Relaxed structures from a DFT study of Y on Ru's site at the basal ⟨a⟩ edge dislocation in Ru (P63/mmc)

They can include metastable forms and reference structures, such as a clean host or a free molecule. Learned potentials proposed many of the starting structures, and made any amorphous part.

The defect in the dipole's cell (Ru743Y), relaxed in PBEsol with the first 498 atoms held:
744
Lattice="41.8698 0 0 0.0729 25.5336 2.3305 0 0 9.3219" pbc="T T T"
Ru 9.901 5.577 0.554
Ru 4.471 1.298 0.74
Ru 15.733 1.311 0.733
Ru 7.262 1.406 0.698
Ru 10.095 1.443 0.69
Ru 12.938 1.419 0.696
Ru 4.173 5.471 0.749
Ru 16.022 5.474 0.738
Ru 7.103 5.578 0.681
Ru 13.245 5.621 0.669
Ru 35.215 0.752 0.82
Ru 37.989 0.869 0.803
Ru 40.768 1.008 0.784
Ru 1.676 1.15 0.764
Ru 18.534 1.159 0.763
Ru 29.698 4.915 0.788
Ru 32.416 4.92 0.789
Ru 26.981 4.971 0.786
Ru 35.134 4.976 0.785
Ru 24.264 5.072 0.781
Ru 37.849 5.077 0.781
Ru 21.541 5.201 0.775
Ru 40.57 5.202 0.775
Ru 1.43 5.335 0.768
Ru 18.815 5.339 0.767
Ru 8.628 3.496 1.405
Ru 11.547 3.532 1.365
Ru 0.19 3.17 1.537
Ru 20.036 3.173 1.536
Ru 2.963 3.311 1.514
Ru 17.249 3.324 1.504
Ru 5.788 3.47 1.456
Ru 14.428 3.473 1.461
Ru 31.063 7.032 1.546
Ru 25.691 7.139 1.548
Ru 28.376 7.061 1.546
Ru 33.751 7.065 1.547
Ru 36.436 7.144 1.549
Ru 36.339 11.405 1.531
Ru 38.963 11.541 1.546
Ru 38.817 15.85 1.534
Ru 31.051 2.791 1.58
Ru 33.801 2.825 1.576
Ru 36.548 2.911 1.566
Ru 22.799 3.031 1.552
Ru 39.3 3.033 1.553
Ru 23.013 7.254 1.551
Ru 39.115 7.257 1.551
Ru 20.35 7.39 1.56
Ru 41.782 7.389 1.557
Ru 2.553 7.53 1.575
Ru 17.712 7.539 1.58
Ru 5.15 7.698 1.622
Ru 15.136 7.723 1.636
Ru 41.578 11.687 1.561
Ru 2.316 11.837 1.58
Ru 17.971 11.848 1.583
Ru 4.92 11.984 1.602
Ru 15.368 11.998 1.605
Ru 7.533 12.089 1.621
Ru 10.146 12.115 1.636
Ru 12.755 12.094 1.623
Ru 41.43 16 1.55
Ru 2.19 16.139 1.56
Ru 4.835 16.262 1.568
Ru 7.493 16.35 1.574
Ru 15.468 16.273 1.569
Ru 10.153 16.38 1.577
Ru 12.812 16.356 1.575
Ru 7.663 7.888 1.708
Ru 12.62 7.874 1.74
Ru 10.159 7.818 1.769
Ru 11.422 5.6 2.842
Ru 8.68 5.588 2.918
Ru 8.665 1.425 3.028
Ru 11.523 1.447 3.008
Ru 14.332 1.374 3.049
Ru 5.598 5.536 3.048
Ru 36.601 0.806 3.144
Ru 39.378 0.937 3.123
Ru 0.287 1.079 3.105
Ru 19.927 1.083 3.104
Ru 3.072 1.224 3.084
Ru 17.135 1.235 3.081
Ru 5.876 1.366 3.051
Ru 28.34 4.937 3.118
Ru 31.057 4.91 3.119
Ru 33.775 4.941 3.117
Ru 25.622 5.018 3.114
Ru 36.492 5.023 3.114
Ru 22.904 5.135 3.109
Ru 39.209 5.138 3.109
Ru 0.062 5.268 3.103
Ru 20.179 5.269 3.102
Ru 2.804 5.402 3.094
Ru 17.424 5.408 3.087
Ru 14.637 5.551 3.055
Ru 33.728 9.185 3.083
Ru 36.386 9.271 3.089
Ru 39.031 9.393 3.096
Ru 20.483 9.535 3.108
Ru 41.662 9.532 3.106
Ru 2.405 9.682 3.123
Ru 17.877 9.694 3.126
Ru 38.906 13.695 3.076
Ru 41.514 13.845 3.095
Ru 2.259 13.991 3.11
Ru 4.883 14.128 3.126
Ru 15.413 14.139 3.127
Ru 7.516 14.218 3.138
Ru 12.781 14.225 3.141
Ru 10.149 14.255 3.145
Ru 38.666 18.003 3.083
Ru 41.309 18.143 3.099
Ru 2.106 18.274 3.105
Ru 4.784 18.389 3.108
Ru 15.529 18.399 3.109
Ru 7.47 18.469 3.11
Ru 10.157 18.503 3.111
Ru 12.845 18.476 3.11
Ru 38.25 22.219 3.148
Ru 41.029 22.362 3.119
Ru 1.918 22.499 3.104
Ru 4.67 22.621 3.091
Ru 15.664 22.633 3.09
Ru 7.418 22.709 3.08
Ru 10.166 22.745 3.076
Ru 12.916 22.717 3.08
Ru 4.992 9.849 3.151
Ru 15.295 9.866 3.158
Ru 7.577 9.971 3.202
Ru 10.145 9.992 3.228
Ru 12.716 9.982 3.209
Ru 10.095 3.496 3.707
Ru 12.965 3.523 3.729
Ru 4.374 3.387 3.818
Ru 15.847 3.402 3.819
Ru 7.219 3.535 3.766
Ru 6.004 24.78 3.836
Ru 14.339 24.794 3.835
Ru 8.776 24.852 3.818
Ru 11.563 24.857 3.816
Ru 29.679 2.797 3.911
Ru 32.426 2.8 3.909
Ru 35.174 2.863 3.902
Ru 24.178 2.965 3.89
Ru 37.924 2.969 3.89
Ru 21.42 3.101 3.875
Ru 40.679 3.101 3.876
Ru 1.574 3.241 3.858
Ru 18.645 3.248 3.851
Ru 29.719 7.038 3.877
Ru 32.407 7.041 3.877
Ru 27.032 7.095 3.877
Ru 35.094 7.098 3.878
Ru 24.351 7.192 3.88
Ru 37.776 7.198 3.88
Ru 21.679 7.32 3.885
Ru 40.451 7.322 3.884
Ru 1.236 7.458 3.894
Ru 19.028 7.463 3.896
Ru 3.858 7.61 3.922
Ru 16.419 7.627 3.931
Ru 37.652 11.47 3.869
Ru 40.271 11.614 3.884
Ru 1.012 11.762 3.901
Ru 3.618 11.914 3.922
Ru 16.671 11.926 3.925
Ru 6.225 12.043 3.942
Ru 14.065 12.057 3.946
Ru 40.121 15.926 3.873
Ru 0.873 16.07 3.886
Ru 3.511 16.205 3.895
Ru 16.792 16.215 3.895
Ru 6.163 16.311 3.901
Ru 14.141 16.321 3.902
Ru 8.823 16.374 3.906
Ru 11.482 16.376 3.906
Ru 39.795 20.197 3.889
Ru 0.649 20.329 3.881
Ru 3.369 20.455 3.876
Ru 16.955 20.466 3.876
Ru 6.086 20.557 3.871
Ru 8.803 20.618 3.868
Ru 11.521 20.618 3.868
Ru 14.239 20.567 3.871
Ru 36.747 24.236 3.919
Ru 39.541 24.381 3.892
Ru 0.451 24.524 3.873
Ru 3.228 24.663 3.855
Ru 17.116 24.674 3.852
Ru 6.408 7.809 3.983
Ru 13.884 7.835 4.021
Ru 8.841 12.116 3.961
Ru 11.449 12.112 3.962
Ru 8.9 7.882 4.086
Ru 11.399 7.853 4.086
Ru 10.269 5.571 5.209
Ru 13.051 5.58 5.301
Ru 40.768 1.008 5.445
Ru 1.677 1.151 5.426
Ru 18.533 1.158 5.423
Ru 4.471 1.296 5.399
Ru 15.732 1.314 5.398
Ru 7.263 1.408 5.362
Ru 10.099 1.441 5.35
Ru 12.938 1.415 5.354
Ru 29.699 4.918 5.45
Ru 32.417 4.917 5.449
Ru 26.981 4.971 5.446
Ru 35.133 4.976 5.447
Ru 24.264 5.072 5.442
Ru 37.85 5.078 5.442
Ru 21.542 5.2 5.436
Ru 40.57 5.203 5.437
Ru 1.424 5.335 5.429
Ru 18.805 5.34 5.428
Ru 4.2 5.466 5.408
Ru 16.055 5.485 5.403
Ru 6.974 5.611 5.356
Ru 35.058 9.222 5.416
Ru 37.711 9.328 5.423
Ru 40.349 9.462 5.431
Ru 1.101 9.605 5.444
Ru 19.177 9.613 5.447
Ru 37.604 13.618 5.395
Ru 40.21 13.77 5.416
Ru 0.951 13.918 5.433
Ru 3.57 14.062 5.449
Ru 39.986 18.074 5.423
Ru 0.77 18.21 5.434
Ru 3.444 18.335 5.437
Ru 6.126 18.435 5.439
Ru 14.188 18.442 5.44
Ru 8.813 18.493 5.441
Ru 11.502 18.498 5.441
Ru 0.54 22.431 5.442
Ru 3.295 22.563 5.428
Ru 17.041 22.574 5.428
Ru 6.044 22.671 5.416
Ru 8.793 22.734 5.408
Ru 11.54 22.739 5.406
Ru 14.29 22.681 5.415
Ru 35.215 0.753 5.481
Ru 37.99 0.869 5.463
Ru 3.703 9.761 5.466
Ru 16.585 9.782 5.469
Ru 6.28 9.925 5.505
Ru 14.003 9.938 5.516
Ru 16.725 14.076 5.45
Ru 6.198 14.183 5.463
Ru 8.833 14.246 5.474
Ru 14.098 14.19 5.466
Ru 11.465 14.251 5.474
Ru 39.644 22.291 5.46
Ru 8.864 9.995 5.552
Ru 11.425 9.997 5.553
Ru 8.654 3.524 6.037
Ru 5.778 3.46 6.131
Ru 11.563 3.492 6.06
Ru 14.411 3.491 6.104
Ru 10.173 24.868 6.145
Ru 31.052 2.791 6.241
Ru 33.8 2.825 6.238
Ru 36.549 2.911 6.227
Ru 22.8 3.03 6.213
Ru 39.301 3.033 6.214
Ru 0.189 3.17 6.199
Ru 20.034 3.174 6.195
Ru 2.968 3.313 6.171
Ru 17.253 3.323 6.17
Ru 31.063 7.032 6.207
Ru 25.691 7.139 6.209
Ru 28.375 7.061 6.207
Ru 33.75 7.065 6.208
Ru 36.436 7.144 6.209
Ru 23.013 7.254 6.212
Ru 39.115 7.258 6.212
Ru 20.35 7.39 6.219
Ru 41.782 7.389 6.219
Ru 2.556 7.528 6.234
Ru 17.717 7.541 6.242
Ru 36.338 11.404 6.192
Ru 38.963 11.541 6.207
Ru 41.578 11.687 6.222
Ru 2.316 11.837 6.241
Ru 17.971 11.849 6.244
Ru 38.818 15.85 6.194
Ru 41.43 15.999 6.211
Ru 2.19 16.139 6.221
Ru 4.835 16.262 6.229
Ru 7.493 16.349 6.235
Ru 15.468 16.273 6.23
Ru 10.152 16.38 6.238
Ru 12.812 16.356 6.235
Ru 38.414 20.13 6.224
Ru 41.158 20.264 6.215
Ru 2.01 20.394 6.209
Ru 4.727 20.509 6.204
Ru 15.597 20.52 6.204
Ru 7.445 20.594 6.2
Ru 10.162 20.626 6.198
Ru 12.879 20.6 6.2
Ru 38.146 24.308 6.234
Ru 40.931 24.453 6.213
Ru 1.84 24.595 6.194
Ru 18.507 24.604 6.193
Ru 4.617 24.726 6.174
Ru 15.727 24.736 6.174
Ru 7.388 24.823 6.159
Ru 12.949 24.831 6.153
Ru 5.148 7.696 6.282
Ru 15.139 7.734 6.302
Ru 4.92 11.984 6.263
Ru 15.369 11.998 6.266
Ru 7.533 12.088 6.28
Ru 10.145 12.115 6.297
Ru 12.755 12.094 6.286
Ru 10.139 7.82 6.431
Ru 7.669 7.877 6.381
Ru 12.633 7.89 6.387
Ru 8.727 5.606 7.514
Ru 11.46 5.591 7.553
Ru 3.073 1.223 7.745
Ru 17.135 1.237 7.741
Ru 5.872 1.363 7.715
Ru 8.673 1.441 7.674
Ru 11.529 1.432 7.689
Ru 14.325 1.382 7.705
Ru 5.578 5.539 7.727
Ru 14.614 5.551 7.693
Ru 33.728 9.184 7.744
Ru 38.906 13.695 7.737
Ru 38.669 18.001 7.742
Ru 7.418 22.709 7.742
Ru 10.167 22.744 7.737
Ru 12.915 22.716 7.74
Ru 36.601 0.808 7.803
Ru 39.378 0.937 7.785
Ru 0.286 1.079 7.766
Ru 19.926 1.083 7.765
Ru 28.34 4.937 7.779
Ru 31.057 4.91 7.78
Ru 33.775 4.941 7.779
Ru 25.622 5.018 7.775
Ru 36.492 5.023 7.775
Ru 22.904 5.135 7.77
Ru 39.209 5.138 7.77
Ru 0.06 5.268 7.764
Ru 20.178 5.269 7.763
Ru 2.807 5.401 7.752
Ru 17.427 5.41 7.752
Ru 36.386 9.271 7.75
Ru 39.031 9.393 7.757
Ru 20.483 9.535 7.768
Ru 41.662 9.532 7.768
Ru 2.405 9.682 7.783
Ru 17.878 9.694 7.788
Ru 4.992 9.846 7.812
Ru 15.296 9.871 7.82
Ru 41.515 13.844 7.756
Ru 2.259 13.991 7.771
Ru 4.883 14.127 7.786
Ru 15.413 14.14 7.789
Ru 7.516 14.219 7.8
Ru 12.781 14.225 7.801
Ru 10.149 14.255 7.806
Ru 41.309 18.143 7.761
Ru 2.105 18.275 7.767
Ru 4.785 18.389 7.769
Ru 15.53 18.399 7.77
Ru 7.469 18.47 7.771
Ru 10.158 18.503 7.772
Ru 12.845 18.476 7.771
Ru 38.255 22.221 7.804
Ru 41.028 22.362 7.781
Ru 1.919 22.499 7.765
Ru 4.671 22.622 7.751
Ru 15.664 22.633 7.752
Ru 7.572 9.978 7.861
Ru 10.147 9.992 7.889
Ru 12.711 9.979 7.872
Ru 7.233 3.523 8.403
Ru 10.09 3.501 8.373
Ru 12.978 3.547 8.415
Ru 21.419 3.101 8.536
Ru 40.678 3.101 8.538
Ru 1.576 3.241 8.517
Ru 18.647 3.249 8.515
Ru 4.365 3.387 8.488
Ru 15.836 3.402 8.469
Ru 29.719 7.039 8.538
Ru 32.407 7.04 8.538
Ru 27.032 7.094 8.539
Ru 35.094 7.1 8.539
Ru 24.351 7.193 8.541
Ru 37.776 7.197 8.541
Ru 21.679 7.32 8.545
Ru 40.451 7.322 8.545
Ru 37.652 11.469 8.53
Ru 40.271 11.614 8.545
Ru 40.12 15.926 8.534
Ru 0.873 16.071 8.547
Ru 39.789 20.197 8.549
Ru 0.649 20.33 8.542
Ru 3.37 20.455 8.537
Ru 16.956 20.466 8.537
Ru 6.086 20.557 8.532
Ru 8.803 20.615 8.529
Ru 11.521 20.622 8.529
Ru 14.238 20.566 8.532
Ru 0.45 24.524 8.534
Ru 3.229 24.663 8.515
Ru 17.116 24.675 8.513
Ru 6.003 24.781 8.498
Ru 8.778 24.85 8.479
Ru 14.338 24.793 8.495
Ru 11.565 24.858 8.479
Ru 29.678 2.797 8.571
Ru 32.425 2.8 8.572
Ru 35.175 2.863 8.563
Ru 24.178 2.964 8.551
Ru 37.923 2.969 8.551
Ru 1.237 7.458 8.554
Ru 19.03 7.463 8.559
Ru 3.858 7.607 8.583
Ru 16.42 7.631 8.595
Ru 1.012 11.762 8.562
Ru 3.618 11.912 8.583
Ru 16.671 11.928 8.587
Ru 6.224 12.047 8.604
Ru 8.841 12.112 8.62
Ru 11.449 12.118 8.625
Ru 14.064 12.053 8.607
Ru 3.511 16.204 8.556
Ru 16.792 16.216 8.557
Ru 6.163 16.312 8.562
Ru 14.141 16.32 8.564
Ru 8.823 16.373 8.567
Ru 11.483 16.377 8.567
Ru 36.747 24.234 8.578
Ru 39.541 24.382 8.554
Ru 6.411 7.811 8.66
Ru 13.888 7.837 8.66
Ru 8.905 7.877 8.739
Ru 11.405 7.865 8.753
Ru 35.058 9.221 10.077
Ru 37.71 9.328 10.084
Ru 40.349 9.461 10.092
Ru 1.102 9.605 10.105
Ru 19.177 9.613 10.107
Ru 3.701 9.763 10.126
Ru 16.581 9.779 10.133
Ru 37.604 13.62 10.057
Ru 40.21 13.77 10.077
Ru 0.951 13.918 10.094
Ru 3.57 14.063 10.11
Ru 16.725 14.075 10.112
Ru 6.198 14.181 10.124
Ru 8.833 14.248 10.134
Ru 11.465 14.249 10.136
Ru 14.098 14.192 10.126
Ru 39.985 18.074 10.086
Ru 0.77 18.21 10.094
Ru 3.444 18.335 10.098
Ru 6.126 18.434 10.101
Ru 14.188 18.444 10.101
Ru 8.813 18.495 10.102
Ru 11.502 18.497 10.102
Ru 39.642 22.291 10.123
Ru 0.54 22.431 10.102
Ru 3.295 22.563 10.089
Ru 17.041 22.575 10.089
Ru 6.044 22.671 10.077
Ru 8.793 22.735 10.068
Ru 11.541 22.739 10.069
Ru 14.289 22.68 10.076
Ru 6.283 9.923 10.167
Ru 14.004 9.938 10.177
Ru 8.863 10.001 10.21
Ru 11.424 9.991 10.218
Ru 4.617 24.724 10.837
Ru 15.725 24.739 10.833
Ru 7.392 24.823 10.816
Ru 12.953 24.833 10.817
Ru 10.167 24.869 10.807
Ru 38.411 20.131 10.888
Ru 41.159 20.264 10.876
Ru 2.01 20.394 10.87
Ru 4.728 20.509 10.865
Ru 15.597 20.52 10.865
Ru 7.445 20.593 10.861
Ru 10.162 20.626 10.859
Ru 12.88 20.6 10.861
Ru 38.145 24.309 10.896
Ru 40.932 24.453 10.874
Ru 1.84 24.595 10.855
Ru 18.506 24.604 10.854
Ru 26.886 0.746 0.828
Ru 29.66 0.68 0.837
Ru 32.447 0.684 0.834
Ru 24.101 0.871 0.806
Ru 21.319 1.01 0.785
Ru 31.066 15.538 1.423
Ru 28.439 11.298 1.513
Ru 31.073 11.275 1.51
Ru 33.706 11.312 1.518
Ru 25.804 11.39 1.526
Ru 23.179 11.522 1.544
Ru 28.503 15.492 1.467
Ru 25.903 15.612 1.516
Ru 33.645 15.561 1.464
Ru 36.224 15.69 1.506
Ru 23.319 15.81 1.533
Ru 28.306 2.819 1.577
Ru 25.556 2.906 1.567
Ru 20.572 11.685 1.563
Ru 20.723 15.999 1.552
Ru 18.106 16.149 1.562
Ru 31.044 17.677 2.88
Ru 28.46 13.422 3.034
Ru 31.073 13.404 3.018
Ru 33.686 13.445 3.038
Ru 28.589 17.664 3
Ru 33.55 17.652 2.98
Ru 36.063 17.836 3.033
Ru 25.495 0.802 3.148
Ru 22.711 0.937 3.127
Ru 31.069 9.15 3.079
Ru 28.408 9.175 3.081
Ru 25.752 9.254 3.087
Ru 23.107 9.381 3.095
Ru 25.844 13.506 3.058
Ru 36.3 13.548 3.055
Ru 23.24 13.678 3.072
Ru 20.639 13.842 3.093
Ru 18.031 13.999 3.111
Ru 26.019 17.793 3.092
Ru 23.481 17.987 3.075
Ru 20.856 18.145 3.104
Ru 18.203 18.285 3.107
Ru 21.185 22.365 3.127
Ru 18.418 22.509 3.106
Ru 28.27 0.705 3.162
Ru 31.058 0.67 3.165
Ru 33.831 0.713 3.159
Ru 32.617 22.005 3.217
Ru 26.812 22.126 3.245
Ru 35.444 22.076 3.196
Ru 23.961 22.22 3.161
Ru 29.694 21.972 3.283
Ru 27.12 11.344 3.848
Ru 29.757 11.278 3.844
Ru 32.388 11.285 3.845
Ru 29.792 15.526 3.761
Ru 32.349 15.531 3.771
Ru 27.207 15.59 3.78
Ru 34.936 15.608 3.817
Ru 24.621 15.737 3.841
Ru 26.931 2.861 3.902
Ru 24.489 11.447 3.868
Ru 35.023 11.352 3.854
Ru 21.876 11.605 3.885
Ru 19.27 11.767 3.903
Ru 37.518 15.771 3.853
Ru 22.03 15.915 3.877
Ru 19.42 16.075 3.888
Ru 25.203 20.085 3.931
Ru 37.055 20.057 3.905
Ru 22.402 20.197 3.901
Ru 19.676 20.339 3.887
Ru 31.141 24.096 3.949
Ru 25.475 24.239 3.934
Ru 22.684 24.381 3.899
Ru 19.899 24.53 3.874
Ru 27.957 19.928 4.014
Ru 34.146 19.964 3.987
Ru 28.313 24.112 3.967
Ru 33.958 24.124 3.951
Ru 31.384 19.919 4.072
Ru 29.809 17.667 5.219
Ru 32.314 17.63 5.26
Ru 27.306 17.682 5.296
Ru 34.807 17.725 5.322
Ru 21.319 1.008 5.446
Ru 27.08 9.211 5.413
Ru 29.739 9.158 5.411
Ru 32.399 9.161 5.412
Ru 24.428 9.317 5.421
Ru 21.791 9.455 5.431
Ru 29.769 13.413 5.352
Ru 32.379 13.421 5.36
Ru 27.153 13.474 5.366
Ru 34.996 13.486 5.377
Ru 24.535 13.591 5.387
Ru 21.939 13.761 5.415
Ru 19.335 13.922 5.434
Ru 24.776 17.893 5.361
Ru 37.364 17.924 5.401
Ru 22.171 18.072 5.427
Ru 19.534 18.218 5.436
Ru 16.866 18.346 5.439
Ru 19.8 22.438 5.447
Ru 26.882 0.747 5.482
Ru 29.669 0.677 5.497
Ru 32.444 0.688 5.495
Ru 24.102 0.87 5.466
Ru 25.38 22.141 5.526
Ru 36.864 22.147 5.486
Ru 22.574 22.285 5.474
Ru 28.258 21.994 5.584
Ru 31.172 22.031 5.556
Ru 34.013 22.021 5.566
Ru 28.5 15.547 6.103
Ru 31.067 15.532 6.098
Ru 25.906 15.625 6.14
Ru 33.647 15.552 6.122
Ru 28.306 2.82 6.238
Ru 25.555 2.906 6.227
Ru 28.439 11.303 6.172
Ru 31.072 11.278 6.175
Ru 33.705 11.315 6.179
Ru 25.805 11.385 6.185
Ru 23.181 11.525 6.205
Ru 20.572 11.687 6.224
Ru 36.229 15.687 6.171
Ru 23.327 15.831 6.195
Ru 20.727 15.999 6.212
Ru 18.107 16.149 6.223
Ru 35.67 19.992 6.247
Ru 23.799 20.123 6.25
Ru 21.037 20.27 6.222
Ru 18.314 20.405 6.211
Ru 24.085 24.303 6.245
Ru 21.293 24.454 6.217
Ru 26.592 19.977 6.32
Ru 29.723 24.107 6.275
Ru 32.553 24.098 6.293
Ru 26.896 24.156 6.276
Ru 35.357 24.175 6.261
Ru 29.887 19.944 6.428
Ru 32.579 19.943 6.4
Ru 28.593 17.725 7.461
Ru 26.022 17.743 7.588
Ru 31.07 17.694 7.563
Ru 33.55 17.658 7.592
Ru 28.41 9.175 7.743
Ru 31.068 9.155 7.741
Ru 25.752 9.258 7.749
Ru 28.468 13.423 7.687
Ru 31.067 13.428 7.688
Ru 33.687 13.444 7.7
Ru 25.842 13.517 7.708
Ru 36.3 13.551 7.718
Ru 23.241 13.682 7.732
Ru 36.069 17.842 7.709
Ru 23.483 17.985 7.75
Ru 28.277 0.698 7.824
Ru 31.05 0.679 7.834
Ru 33.834 0.715 7.818
Ru 25.49 0.806 7.805
Ru 22.709 0.937 7.786
Ru 23.108 9.383 7.757
Ru 20.639 13.842 7.754
Ru 18.031 14 7.772
Ru 20.859 18.147 7.76
Ru 18.204 18.284 7.769
Ru 35.461 22.078 7.835
Ru 23.983 22.214 7.826
Ru 21.182 22.362 7.789
Ru 18.42 22.509 7.767
Ru 32.59 22.015 7.926
Ru 26.788 22.058 7.873
Ru 29.769 22.082 7.896
Ru 27.206 15.547 8.438
Ru 32.353 15.532 8.432
Ru 29.756 15.585 8.428
Ru 27.121 11.342 8.508
Ru 29.754 11.293 8.5
Ru 32.387 11.29 8.504
Ru 35.023 11.352 8.517
Ru 24.492 11.46 8.525
Ru 21.877 11.604 8.544
Ru 34.934 15.615 8.481
Ru 24.632 15.739 8.515
Ru 37.517 15.772 8.513
Ru 22.033 15.913 8.531
Ru 19.421 16.075 8.55
Ru 19.674 20.338 8.548
Ru 19.899 24.529 8.536
Ru 26.931 2.857 8.564
Ru 19.27 11.766 8.564
Ru 34.261 19.937 8.609
Ru 25.163 20.024 8.598
Ru 28.367 20.107 8.582
Ru 37.034 20.066 8.57
Ru 22.422 20.198 8.559
Ru 28.298 24.133 8.604
Ru 31.156 24.094 8.646
Ru 33.963 24.134 8.603
Ru 25.485 24.238 8.584
Ru 22.687 24.379 8.558
Ru 31.052 19.959 8.762
Ru 32.306 17.647 9.894
Ru 29.909 17.726 9.874
Y 27.32 17.921 9.908
Ru 29.773 13.407 10.009
Ru 32.38 13.42 10.019
Ru 27.15 13.481 10.029
Ru 34.995 13.49 10.039
Ru 34.803 17.745 10.011
Ru 27.079 9.227 10.074
Ru 29.739 9.158 10.069
Ru 32.398 9.161 10.072
Ru 24.428 9.315 10.081
Ru 21.791 9.455 10.092
Ru 24.536 13.585 10.05
Ru 21.935 13.756 10.072
Ru 19.335 13.923 10.095
Ru 24.711 17.865 10.069
Ru 37.364 17.922 10.057
Ru 22.175 18.068 10.084
Ru 19.534 18.217 10.097
Ru 16.864 18.346 10.1
Ru 22.571 22.292 10.134
Ru 19.798 22.438 10.108
Ru 34.044 22.029 10.186
Ru 28.254 22.075 10.233
Ru 36.856 22.149 10.157
Ru 25.346 22.155 10.153
Ru 31.147 21.997 10.288
Ru 35.617 20.012 10.921
Ru 23.788 20.136 10.907
Ru 21.036 20.267 10.883
Ru 18.314 20.405 10.872
Ru 32.559 24.107 10.946
Ru 26.878 24.182 10.93
Ru 35.356 24.178 10.924
Ru 24.078 24.312 10.903
Ru 21.291 24.456 10.878
Ru 32.848 19.909 11.01
Ru 26.623 20.152 11.041
Ru 29.723 24.085 10.971
Ru 29.44 19.932 11.062
